Relaxed structures from a DFT study of the aqueous cleavage of the Ge-H bond of GeH(SiH3)(OH)-H (a cluster model of SiGe) by HF; 3 further explicit waters

They can include metastable forms and fragments. Learned potentials proposed many of the starting structures.

The reactants' complex (1 F, 1 Ge, 13 H, 4 O and 1 Si atoms, singlet), relaxed in B3LYP-D4 in a continuum of water:
20
pbc="F F F"
O -0.422 -1.707 0.743
Ge -2.078 -0.867 0.8
Si -1.851 1.305 -0.184
H -2.383 -0.867 2.306
F 1.263 -0.944 2.235
O 2.061 1.375 1.053
O 0.613 -1.613 -1.706
O 1.881 0.785 -1.617
H 0.508 -1.287 1.577
H -3.024 -1.814 0.04
H -1.398 1.171 -1.59
H -3.169 1.989 -0.151
H -0.862 2.1 0.586
H 1.378 2.032 1.259
H 2.789 0.745 -1.953
H 1.779 0.564 1.531
H -0.039 -1.707 -0.184
H -0.095 -1.539 -2.364
H 1.08 -0.736 -1.726
H 1.97 1.014 -0.657

The products' complex (1 F, 1 Ge, 13 H, 4 O and 1 Si atoms, singlet), relaxed in B3LYP-D4 in a continuum of water:
20
pbc="F F F"
O 1.447 -1.642 -0.922
Ge 1.382 -1.507 0.856
Si 1.7 0.718 1.702
H -1.513 -1.445 -1.781
F -0.363 -1.908 1.237
O 0.87 0.739 -2.066
O -2.298 0.041 1.011
O -1.455 1.688 -1.013
H 1.232 -0.778 -1.366
H 2.116 -2.734 1.409
H 3.017 1.203 1.225
H 1.674 0.653 3.182
H 0.606 1.574 1.194
H -2.124 -1.709 -2.15
H 1.549 1.398 -1.858
H 0.031 1.1 -1.679
H -2.301 0.509 1.86
H -1.636 -0.671 1.12
H -1.773 1.098 -0.285
H -2.162 1.673 -1.676

An intermediate (1 F, 1 Ge, 13 H, 4 O and 1 Si atoms, singlet), relaxed in B3LYP-D4 in a continuum of water:
20
pbc="F F F"
O -2.42 0.139 -0.955
Ge -0.089 -0.067 -1.625
Si 0.132 2.008 -0.462
H -0.207 -1.4 -0.882
F 1.739 -0.281 -2.104
O 2.841 -0.86 0.318
O 0.706 -0.538 2.054
O -2.015 -0.611 1.611
H -2.958 -0.515 -1.428
H -0.665 -0.062 -3.046
H 1.537 2.178 -0.016
H -0.212 3.11 -1.398
H -0.774 2.07 0.708
H -2.387 -0.176 -0.012
H 3.16 -1.775 0.322
H 2.551 -0.695 -0.606
H 0.939 0.258 2.555
H 1.445 -0.658 1.408
H -2.291 -1.514 1.832
H -1.032 -0.608 1.725
